Relaxed structures: P21/c SrNb2O6(011) on Fm-3m CaS(100)

1 cell of SrNb2O6(011) on 6 of CaS(100), with [100] along [011]; the film is strained by +4.6% and −2.3% in the plane and −0.6% along its normal. The learned potential PET-MAD placed the film on the substrate, for up to three pairs of terminations. DFT then relaxed up to 6 Å on each side of the interface, with the rest of the substrate held and the rest of the film rigid, and the same atoms of each slab alone.

The interface (42 Ca, 32 Nb, 96 O, 42 S and 16 Sr atoms), relaxed in r2SCAN+rVV10:
228
Lattice="8.0386 0 0 0 12.0579 0 0 0 51.84" pbc="T T F"
S 2.013 2.008 6.554
S 6.032 2.008 6.554
Ca 0.003 4.017 6.635
Ca 4.023 4.017 6.635
S 2.013 6.027 6.554
S 6.032 6.027 6.554
Ca 0.003 8.036 6.635
Ca 4.023 8.036 6.635
S 2.013 10.046 6.554
S 6.032 10.046 6.554
Ca 0.003 12.055 6.635
Ca 4.023 12.055 6.635
S 0 -0.001 9.428
S 4.02 -0.001 9.428
Ca 2.012 2.009 9.394
Ca 6.031 2.009 9.394
S 0 4.019 9.428
S 4.02 4.019 9.428
Ca 2.012 6.028 9.394
Ca 6.031 6.028 9.394
S 0 8.038 9.428
S 4.02 8.038 9.428
Ca 2.012 10.047 9.394
Ca 6.031 10.047 9.394
Ca 0 0 12.251
Ca 4.019 0 12.251
S 2.01 2.01 12.251
S 6.029 2.01 12.251
Ca 0 4.019 12.251
Ca 4.019 4.019 12.251
S 2.01 6.029 12.251
S 6.029 6.029 12.251
Ca 0 8.039 12.251
Ca 4.019 8.039 12.251
S 2.01 10.048 12.251
S 6.029 10.048 12.251
S 0 0 15.093
S 4.019 0 15.093
Ca 2.01 2.01 15.093
Ca 6.029 2.01 15.093
S 0 4.019 15.093
S 4.019 4.019 15.093
Ca 2.01 6.029 15.093
Ca 6.029 6.029 15.093
S 0 8.039 15.093
S 4.019 8.039 15.093
Ca 2.01 10.048 15.093
Ca 6.029 10.048 15.093
Ca 0 0 17.935
Ca 4.019 0 17.935
S 2.01 2.01 17.935
S 6.029 2.01 17.935
Ca 0 4.019 17.935
Ca 4.019 4.019 17.935
S 2.01 6.029 17.935
S 6.029 6.029 17.935
Ca 0 8.039 17.935
Ca 4.019 8.039 17.935
S 2.01 10.048 17.935
S 6.029 10.048 17.935
Ca 6.028 1.994 20.746
S 4.026 4.013 20.721
S 8.029 4.013 20.732
S 0.009 0.01 20.755
S 4.006 0.011 20.752
Ca 2.005 2.022 20.773
Ca 2.009 6.055 20.819
Ca 6.032 6.084 20.773
S 0.016 8.039 20.811
S 4.005 8.037 20.808
Ca 2.01 10.014 20.782
Ca 6.028 10.009 20.811
Ca 4.13 4.042 23.415
Ca 7.936 4.041 23.445
Ca 7.994 12.049 23.491
Ca 4.04 12.054 23.488
S 6.035 6.006 23.575
S 2.011 10.12 23.616
S 6.025 10.101 23.609
S 6.016 1.987 23.651
S 1.997 2.083 23.721
S 2.021 5.891 23.695
Ca 4.072 8.007 23.822
Ca 8.001 8.018 23.839
O 3.882 8.141 26.096
O 0.339 8.153 26.082
Sr 2.093 4.013 26.234
Sr 2.107 9.858 26.527
O 2.126 0.634 26.912
O 0.29 5.37 27.054
O 3.937 5.368 27.061
O 4.233 11.033 27.343
O 3.835 2.731 27.431
O 8.013 11.003 27.397
O 6.22 1.069 27.538
O 0.373 2.773 27.477
Nb 0.413 0.89 27.562
Nb 4.38 0.932 27.574
O 6.159 7.143 27.62
Nb 0.255 7.178 27.621
Nb 4.321 7.158 27.577
O 2.068 7.39 28.129
O 6.078 4.08 28.451
Nb 7.836 4.272 28.776
Nb 4.004 4.282 28.856
O 2.152 4.31 29.014
O 2.166 10.386 29.04
O 7.844 8.647 29.091
O 4.419 8.654 29.067
Nb 4.008 10.436 29.229
O 4.042 0.619 29.348
Nb 7.923 10.461 29.273
O 0.453 0.603 29.366
O 4.299 6.02 29.527
O 7.941 5.999 29.533
O 6.155 10.882 29.601
O 4.48 3.246 30.416
O 7.838 3.272 30.43
Sr 6.215 1.285 30.53
Sr 2.111 6.561 30.686
Sr 6.141 7.346 30.692
Sr 2.185 0.633 31.206
O 0.49 10.672 31.164
O 3.834 10.7 31.187
O 2.17 3.052 31.947
O 0.383 7.888 32.042
O 3.926 7.891 32.05
O 4.412 1.356 32.301
O 7.958 1.354 32.3
Nb 0.419 3.402 32.333
Nb 4.372 3.455 32.391
O 6.168 9.517 32.367
O 0.552 5.287 32.515
O 3.791 5.273 32.471
O 6.173 3.638 32.671
Nb 4.372 9.653 32.705
Nb 0.425 9.665 32.78
O 6.176 6.624 33.244
O 2.175 9.764 33.288
Nb 3.979 6.739 33.827
Nb 7.926 6.725 33.751
O 2.178 0.689 33.854
O 7.797 11.101 34.016
Nb 3.977 0.875 34.138
O 4.56 11.115 34.062
Nb 7.931 0.93 34.195
O 0.396 2.97 34.225
O 3.936 2.971 34.226
O 2.182 6.877 34.16
O 4.424 8.499 34.483
O 7.968 8.503 34.49
O 6.181 1.283 34.58
O 4.551 5.724 35.346
Sr 6.192 3.698 35.403
O 7.819 5.741 35.377
Sr 6.193 9.892 35.717
Sr 2.174 8.971 35.769
O 0.545 1.058 36.103
O 3.815 1.077 36.134
Sr 2.174 3.107 36.079
O 2.184 5.523 36.899
O 0.398 10.359 36.994
O 3.941 10.362 37.002
O 4.426 3.827 37.252
O 7.973 3.825 37.252
Nb 0.433 5.873 37.285
Nb 4.387 5.926 37.343
O 6.182 11.988 37.319
O 3.806 7.744 37.423
O 0.567 7.759 37.467
O 6.188 6.109 37.623
Nb 0.44 0.079 37.732
Nb 4.386 0.067 37.657
O 2.19 0.178 38.24
O 6.19 9.095 38.196
Nb 7.941 9.197 38.703
O 2.192 3.16 38.806
Nb 3.993 9.211 38.779
O 4.574 1.528 39.014
O 7.811 1.515 38.967
Nb 3.992 3.346 39.09
Nb 7.945 3.401 39.147
O 2.197 9.348 39.112
O 0.41 5.442 39.177
O 3.95 5.442 39.178
O 4.438 10.971 39.435
O 7.982 10.974 39.442
O 6.196 3.754 39.531
Sr 6.184 6.147 40.281
O 4.538 8.147 40.294
O 7.867 8.171 40.314
Sr 6.259 0.258 40.79
Sr 2.222 11.538 40.778
Sr 2.147 5.518 40.94
O 0.502 3.56 41.06
O 3.88 3.566 41.06
O 4.057 0.839 41.9
O 0.444 0.87 41.886
O 2.211 7.949 41.891
O 4.341 6.153 42.145
O 7.892 6.185 42.143
Nb 0.44 8.413 42.195
Nb 4.361 8.436 42.234
O 0.542 10.225 42.321
O 3.936 10.21 42.334
O 6.191 2.564 42.541
O 6.198 8.493 42.471
Nb 4.328 2.524 42.635
Nb 0.519 2.536 42.707
O 2.283 2.773 43.044
O 6.3 11.515 43.239
Nb 0.075 11.646 43.843
O 2.202 11.695 43.807
Nb 3.981 5.886 43.917
Nb 7.98 5.923 43.947
Nb 4.063 11.667 43.874
O 2.137 5.754 44.015
O 8.006 4.044 44.097
O 4.143 7.827 44.138
O 0.355 7.885 44.065
O 4.528 4.11 44.185
O 0.02 1.42 44.407
O 4.442 1.415 44.416
O 6.304 6.194 44.72
Sr 6.248 8.963 44.995
Sr 6.268 2.747 45.196
O 4.517 10.641 45.255
O 7.922 10.664 45.309

The strained slab of P21/c SrNb2O6(011) alone (32 Nb, 96 O and 16 Sr atoms), relaxed in r2SCAN+rVV10:
144
Lattice="8.0386 0 0 0 12.0579 0 0 0 33.6" pbc="T T F"
O 0.423 8.184 7.237
Sr 2.09 4.048 7.348
O 3.849 8.207 7.293
Sr 2.107 9.888 7.534
O 2.045 0.605 7.792
O 0.3 5.368 8.135
O 3.921 5.371 8.133
O 3.814 2.677 8.39
O 4.205 11.017 8.39
O 6.223 1.033 8.451
O 0.368 2.744 8.485
O 8.004 10.956 8.463
Nb 0.365 0.86 8.57
Nb 4.378 0.9 8.594
O 6.156 7.148 8.747
Nb 0.247 7.204 8.71
Nb 4.293 7.183 8.679
O 2.068 7.334 9.295
O 6.071 4.01 9.488
Nb 7.836 4.255 9.829
Nb 4.027 4.271 9.906
O 2.16 4.239 10.006
O 2.16 10.372 10.066
O 4.422 8.646 10.208
O 7.839 8.635 10.218
Nb 4 10.423 10.294
Nb 7.919 10.45 10.339
O 0.456 0.602 10.378
O 4.052 0.628 10.373
O 7.924 5.931 10.645
O 4.296 5.959 10.639
O 6.148 10.897 10.645
O 4.47 3.224 11.476
O 7.849 3.241 11.482
Sr 6.213 1.279 11.604
Sr 2.102 6.545 11.761
Sr 6.139 7.32 11.759
Sr 2.178 0.649 12.248
O 0.493 10.685 12.226
O 3.82 10.708 12.242
O 2.164 3.048 13.005
O 0.377 7.884 13.1
O 3.921 7.888 13.108
O 4.406 1.353 13.359
O 7.953 1.351 13.358
Nb 0.413 3.398 13.392
Nb 4.366 3.452 13.45
O 6.162 9.514 13.425
O 3.785 5.269 13.53
O 0.546 5.284 13.573
O 6.167 3.634 13.729
Nb 0.419 9.662 13.838
Nb 4.366 9.65 13.764
O 6.17 6.62 14.302
O 2.17 9.761 14.346
Nb 7.92 6.722 14.809
O 2.172 0.686 14.912
Nb 3.973 6.736 14.885
O 4.554 11.112 15.121
O 7.791 11.098 15.074
Nb 3.971 0.872 15.196
O 2.176 6.874 15.218
Nb 7.925 0.927 15.253
O 0.39 2.967 15.283
O 3.93 2.967 15.284
O 4.418 8.496 15.542
O 7.962 8.499 15.548
O 6.175 1.28 15.638
O 4.545 5.721 16.405
O 7.813 5.738 16.435
Sr 6.186 3.695 16.461
Sr 2.168 8.968 16.827
Sr 6.187 9.889 16.775
Sr 2.168 3.104 17.137
O 0.539 1.055 17.161
O 3.809 1.074 17.193
O 2.178 5.52 17.957
O 0.392 10.356 18.052
O 3.935 10.359 18.06
O 4.421 3.824 18.311
O 7.967 3.822 18.31
Nb 0.427 5.87 18.343
Nb 4.381 5.923 18.401
O 6.176 11.985 18.377
O 3.8 7.741 18.481
O 0.561 7.755 18.525
Nb 4.38 0.064 18.715
O 6.182 6.106 18.681
Nb 0.434 0.075 18.79
O 2.184 0.175 19.298
O 6.184 9.092 19.254
Nb 3.987 9.207 19.837
Nb 7.935 9.193 19.761
O 2.187 3.157 19.864
O 7.806 1.511 20.026
O 4.568 1.525 20.073
Nb 3.986 3.343 20.148
Nb 7.939 3.398 20.205
O 0.405 5.439 20.235
O 3.944 5.439 20.236
O 2.191 9.345 20.17
O 4.432 10.967 20.494
O 7.976 10.971 20.5
O 6.19 3.751 20.59
Sr 6.178 6.144 21.339
O 4.533 8.144 21.352
O 7.861 8.168 21.372
Sr 6.253 0.255 21.848
Sr 2.216 11.535 21.837
Sr 2.141 5.515 21.998
O 0.496 3.557 22.118
O 3.874 3.563 22.118
O 0.438 0.867 22.944
O 2.205 7.946 22.949
O 4.051 0.836 22.958
O 4.335 6.15 23.203
O 7.886 6.182 23.202
Nb 0.434 8.41 23.253
Nb 4.355 8.433 23.292
O 0.536 10.221 23.379
O 3.93 10.206 23.392
O 6.192 8.49 23.529
O 6.185 2.561 23.599
Nb 4.322 2.52 23.693
Nb 0.513 2.533 23.765
O 2.277 2.77 24.102
O 6.294 11.512 24.297
Nb 0.069 11.643 24.901
O 2.196 11.692 24.866
Nb 4.057 11.664 24.932
Nb 3.975 5.883 24.975
Nb 7.974 5.92 25.006
O 2.131 5.751 25.073
O 0.349 7.882 25.123
O 8 4.041 25.155
O 4.522 4.107 25.243
O 4.137 7.823 25.196
O 0.014 1.417 25.465
O 4.436 1.412 25.474
O 6.299 6.19 25.778
Sr 6.242 8.96 26.054
Sr 6.262 2.744 26.254
O 4.511 10.638 26.313
O 7.916 10.661 26.367

The interface (42 Ca, 32 Nb, 96 O, 42 S and 16 Sr atoms), relaxed in r2SCAN+rVV10:
228
Lattice="8.0386 0 0 0 12.0579 0 0 0 51.84" pbc="T T F"
S 2.013 2.008 6.572
S 6.032 2.008 6.572
S 2.013 6.027 6.572
S 6.032 6.027 6.572
S 2.013 10.046 6.572
S 6.032 10.046 6.572
Ca 0.003 4.017 6.653
Ca 4.023 4.017 6.653
Ca 0.003 8.036 6.653
Ca 4.023 8.036 6.653
Ca 0.003 12.055 6.653
Ca 4.023 12.055 6.653
S 0 -0.001 9.446
S 4.02 -0.001 9.446
Ca 2.012 2.009 9.412
Ca 6.031 2.009 9.412
S 0 4.019 9.446
S 4.02 4.019 9.446
Ca 2.012 6.028 9.412
Ca 6.031 6.028 9.412
S 0 8.038 9.446
S 4.02 8.038 9.446
Ca 2.012 10.047 9.412
Ca 6.031 10.047 9.412
Ca 0 0 12.269
Ca 4.019 0 12.269
S 2.01 2.01 12.269
S 6.029 2.01 12.269
Ca 0 4.019 12.269
Ca 4.019 4.019 12.269
S 2.01 6.029 12.269
S 6.029 6.029 12.269
Ca 0 8.039 12.269
Ca 4.019 8.039 12.269
S 2.01 10.048 12.269
S 6.029 10.048 12.269
S 0 0 15.111
S 4.019 0 15.111
Ca 2.01 2.01 15.111
Ca 6.029 2.01 15.111
S 0 4.019 15.111
S 4.019 4.019 15.111
Ca 2.01 6.029 15.111
Ca 6.029 6.029 15.111
S 0 8.039 15.111
S 4.019 8.039 15.111
Ca 2.01 10.048 15.111
Ca 6.029 10.048 15.111
Ca 0 0 17.953
Ca 4.019 0 17.953
S 2.01 2.01 17.953
S 6.029 2.01 17.953
Ca 0 4.019 17.953
Ca 4.019 4.019 17.953
S 2.01 6.029 17.953
S 6.029 6.029 17.953
Ca 0 8.039 17.953
Ca 4.019 8.039 17.953
S 2.01 10.048 17.953
S 6.029 10.048 17.953
S 8.033 12.051 20.744
Ca 6.027 2.033 20.834
Ca 2.012 2.063 20.792
S 4.028 4.017 20.822
S 8.031 4.018 20.824
Ca 2.008 5.994 20.807
Ca 6.027 5.992 20.819
S 8.023 8.048 20.772
S 4.026 8.05 20.767
Ca 2.005 10.032 20.765
Ca 6.023 10.061 20.787
S 4.019 12.05 20.762
Ca 0.136 0.026 23.443
Ca 3.882 0.018 23.488
Ca 4.034 8.037 23.503
Ca 7.989 8.023 23.516
S 2.013 2.009 23.571
S 2.017 6.105 23.635
S 6.02 6.077 23.614
S 1.983 10.013 23.606
S 6.042 1.859 23.744
Ca 4.07 3.982 23.837
Ca 8.014 4.006 23.845
S 6.009 10.114 23.816
O 3.921 4.135 26.105
O 0.362 4.17 26.077
Sr 6.118 0.001 26.268
Sr 2.152 5.847 26.545
O 2.259 8.783 26.951
O 0.143 1.385 27.052
O 4.152 1.35 27.061
O 4.282 7.021 27.357
O 0.054 7.096 27.368
O 6.227 9.152 27.387
O 0.23 10.877 27.417
O 4.057 10.869 27.437
Nb 0.512 9.031 27.535
Nb 0.294 3.183 27.607
Nb 4.344 3.167 27.603
Nb 4.39 8.998 27.55
O 6.189 3.188 27.667
O 2.12 3.372 28.098
O 6.188 0.164 28.615
Nb 3.952 0.284 28.845
Nb 8.022 0.321 28.855
O 7.911 4.714 29.041
O 2.215 6.432 29.046
O 2.121 0.305 29.111
O 4.446 4.672 29.108
Nb 4.063 6.463 29.239
Nb 7.986 6.524 29.252
O 0.505 8.741 29.342
O 4.104 8.713 29.337
O 4.273 2.034 29.516
O 0.012 2.06 29.564
O 6.213 6.932 29.577
O 4.482 11.347 30.417
Sr 6.258 9.403 30.529
O 7.902 11.338 30.467
Sr 2.174 2.639 30.727
Sr 6.18 3.366 30.681
O 0.531 6.71 31.158
O 3.887 6.748 31.196
Sr 2.232 8.738 31.211
O 2.218 11.156 31.958
O 0.432 3.934 32.052
O 3.975 3.937 32.06
O 4.461 9.46 32.311
O 8.007 9.458 32.311
Nb 0.467 11.506 32.344
O 6.216 5.563 32.377
Nb 4.421 11.559 32.402
O 0.601 1.333 32.526
O 3.84 1.319 32.482
Nb 4.421 5.7 32.716
O 6.222 11.742 32.682
Nb 0.474 5.711 32.791
O 6.224 2.67 33.254
O 2.224 5.811 33.299
Nb 4.028 2.786 33.838
Nb 7.975 2.771 33.762
O 2.227 8.793 33.864
O 7.846 7.147 34.026
O 4.609 7.161 34.073
Nb 4.026 8.979 34.148
O 2.231 2.923 34.171
Nb 7.979 9.034 34.206
O 0.445 11.075 34.236
O 3.985 11.075 34.236
O 4.473 4.545 34.494
O 8.017 4.549 34.501
O 6.23 9.387 34.59
O 4.599 1.771 35.357
O 7.868 1.788 35.388
Sr 6.24 11.802 35.413
Sr 6.242 5.938 35.727
Sr 2.223 5.017 35.779
O 0.594 9.162 36.113
O 3.864 9.181 36.145
Sr 2.223 11.211 36.089
O 2.233 1.569 36.91
O 0.447 6.405 37.004
O 3.99 6.408 37.012
Nb 0.482 1.919 37.296
O 6.231 8.035 37.329
O 4.475 11.931 37.263
O 8.022 11.929 37.263
Nb 4.436 1.972 37.354
O 3.855 3.79 37.434
O 0.616 3.805 37.478
O 6.237 2.155 37.634
Nb 0.489 8.183 37.742
Nb 4.435 8.171 37.668
O 6.239 5.141 38.206
O 2.239 8.282 38.251
Nb 7.99 5.243 38.714
Nb 4.042 5.257 38.79
O 2.241 11.264 38.816
O 4.623 9.632 39.025
O 7.86 9.619 38.978
O 2.245 5.395 39.123
Nb 4.041 11.451 39.1
O 0.459 1.488 39.188
O 3.999 1.488 39.188
Nb 7.994 11.505 39.157
O 4.487 7.017 39.446
O 8.031 7.02 39.453
O 6.244 11.859 39.542
Sr 6.232 2.214 40.278
O 4.585 4.203 40.308
O 7.91 4.247 40.346
Sr 6.286 8.381 40.745
Sr 2.28 7.616 40.77
Sr 2.207 1.542 40.971
O 0.582 11.651 41.041
O 3.938 11.636 41.091
O 2.241 3.96 41.901
O 0.451 8.915 41.892
O 4.126 8.935 41.937
O 4.397 2.221 42.146
O 7.937 2.215 42.135
Nb 0.497 4.442 42.236
Nb 4.397 4.481 42.266
O 6.316 10.614 42.341
O 0.682 6.259 42.408
O 3.884 6.252 42.352
O 6.232 4.586 42.498
Nb 0.44 10.619 42.664
Nb 4.505 10.633 42.668
O 2.25 10.785 43.065
O 6.311 7.564 43.208
Nb 0.068 7.675 43.825
Nb 4.2 7.676 43.849
Nb 4.066 1.901 43.923
Nb 7.962 1.906 43.938
O 2.309 7.864 44.044
O 0.062 0.069 44.061
O 4.462 0.076 44.085
O 2.223 1.791 44.057
O 0.382 3.874 44.089
O 4.158 3.895 44.125
O 0.144 9.493 44.418
O 4.46 9.499 44.424
O 6.243 2.227 44.614
Sr 6.293 4.917 45.035
O 4.639 6.663 45.245
O 7.95 6.671 45.28
Sr 2.303 10.002 45.285

The strained slab of P21/c SrNb2O6(011) alone (32 Nb, 96 O and 16 Sr atoms), relaxed in r2SCAN+rVV10:
144
Lattice="8.0386 0 0 0 12.0579 0 0 0 33.6" pbc="T T F"
Sr 6.152 0.903 7.271
O 0.497 4.259 7.262
O 3.821 4.264 7.301
Sr 2.158 6.013 7.508
O 2.203 8.724 7.906
O 0.268 1.439 8.134
O 4.005 1.427 8.128
O 4.285 7.034 8.409
O 0.03 7.055 8.444
O 6.228 9.139 8.409
O 6.153 3.074 8.514
O 0.331 10.861 8.5
O 3.986 10.853 8.495
Nb 0.474 9.024 8.582
Nb 4.384 9.023 8.593
Nb 0.347 3.265 8.73
Nb 4.263 3.256 8.705
O 2.144 3.379 9.334
O 6.2 0.163 9.491
Nb 3.948 0.3 9.883
Nb 8.02 0.321 9.884
O 2.219 6.366 10.049
O 7.79 4.69 10.137
O 2.128 0.326 10.204
O 4.564 4.691 10.194
Nb 4.059 6.466 10.275
Nb 7.958 6.511 10.307
O 0.512 8.721 10.387
O 4.086 8.708 10.378
O 4.319 2.012 10.604
O 8.005 2.031 10.649
O 6.21 6.974 10.642
O 7.863 11.349 11.507
O 4.513 11.355 11.455
Sr 6.248 9.401 11.581
Sr 2.17 2.573 11.812
Sr 6.173 3.333 11.78
O 0.543 6.698 12.203
O 3.869 6.739 12.238
Sr 2.224 8.729 12.26
O 2.209 11.147 13.003
O 0.423 3.925 13.097
O 3.966 3.928 13.105
O 6.207 5.554 13.422
O 7.998 9.449 13.356
O 4.451 9.451 13.356
Nb 0.458 11.497 13.389
Nb 4.411 11.55 13.447
O 3.831 1.31 13.527
O 0.592 1.325 13.571
O 6.213 11.733 13.727
Nb 0.465 5.703 13.835
Nb 4.411 5.691 13.761
O 6.215 2.661 14.299
O 2.215 5.802 14.343
Nb 7.966 2.763 14.807
Nb 4.018 2.777 14.883
O 2.217 8.784 14.909
O 7.836 7.139 15.071
O 4.599 7.152 15.118
O 2.221 2.915 15.215
Nb 4.017 8.97 15.193
Nb 7.97 9.025 15.25
O 0.435 11.066 15.28
O 3.975 11.066 15.281
O 4.463 4.537 15.539
O 8.007 4.54 15.546
O 6.221 9.378 15.635
O 4.59 1.762 16.402
O 7.859 1.779 16.433
Sr 6.231 11.793 16.458
Sr 2.213 5.008 16.824
Sr 6.232 5.929 16.772
Sr 2.214 11.202 17.134
O 0.585 9.153 17.158
O 3.854 9.172 17.19
O 2.224 1.56 17.955
O 0.437 6.396 18.049
O 3.981 6.399 18.057
Nb 0.473 1.911 18.341
O 4.466 11.923 18.308
O 8.012 11.921 18.308
Nb 4.426 1.964 18.399
O 6.222 8.026 18.374
O 0.606 3.796 18.523
O 3.845 3.781 18.479
O 6.227 2.147 18.679
Nb 4.426 8.162 18.713
Nb 0.479 8.174 18.787
O 6.23 5.133 19.251
O 2.229 8.273 19.295
Nb 4.033 5.248 19.834
Nb 7.981 5.234 19.759
O 2.232 11.255 19.861
O 7.851 9.61 20.023
O 4.614 9.624 20.07
Nb 4.031 11.442 20.145
O 0.45 1.479 20.232
O 3.99 1.479 20.233
O 2.236 5.386 20.167
Nb 7.985 11.497 20.202
O 4.478 7.008 20.491
O 8.022 7.011 20.497
O 6.235 11.85 20.587
Sr 6.223 2.205 21.323
O 4.575 4.195 21.353
O 7.9 4.238 21.39
Sr 2.27 7.607 21.815
Sr 6.276 8.372 21.79
Sr 2.197 1.533 22.015
O 0.573 11.642 22.085
O 3.928 11.627 22.136
O 2.232 3.951 22.946
O 0.442 8.906 22.937
O 4.117 8.926 22.981
O 4.388 2.213 23.191
O 7.927 2.206 23.18
Nb 0.488 4.433 23.281
Nb 4.388 4.472 23.31
O 3.874 6.243 23.397
O 6.307 10.605 23.386
O 6.223 4.578 23.543
O 0.672 6.25 23.453
Nb 0.43 10.61 23.708
Nb 4.496 10.624 23.713
O 2.24 10.776 24.11
O 6.301 7.555 24.253
Nb 0.059 7.667 24.87
Nb 4.19 7.667 24.894
Nb 4.056 1.892 24.968
Nb 7.953 1.897 24.983
O 0.053 0.06 25.106
O 4.453 0.067 25.13
O 2.213 1.782 25.102
O 0.373 3.865 25.134
O 2.3 7.856 25.089
O 4.149 3.886 25.17
O 0.135 9.484 25.463
O 4.45 9.49 25.469
O 6.234 2.218 25.658
Sr 6.284 4.908 26.08
O 4.629 6.654 26.29
O 7.941 6.663 26.325
Sr 2.294 9.994 26.33
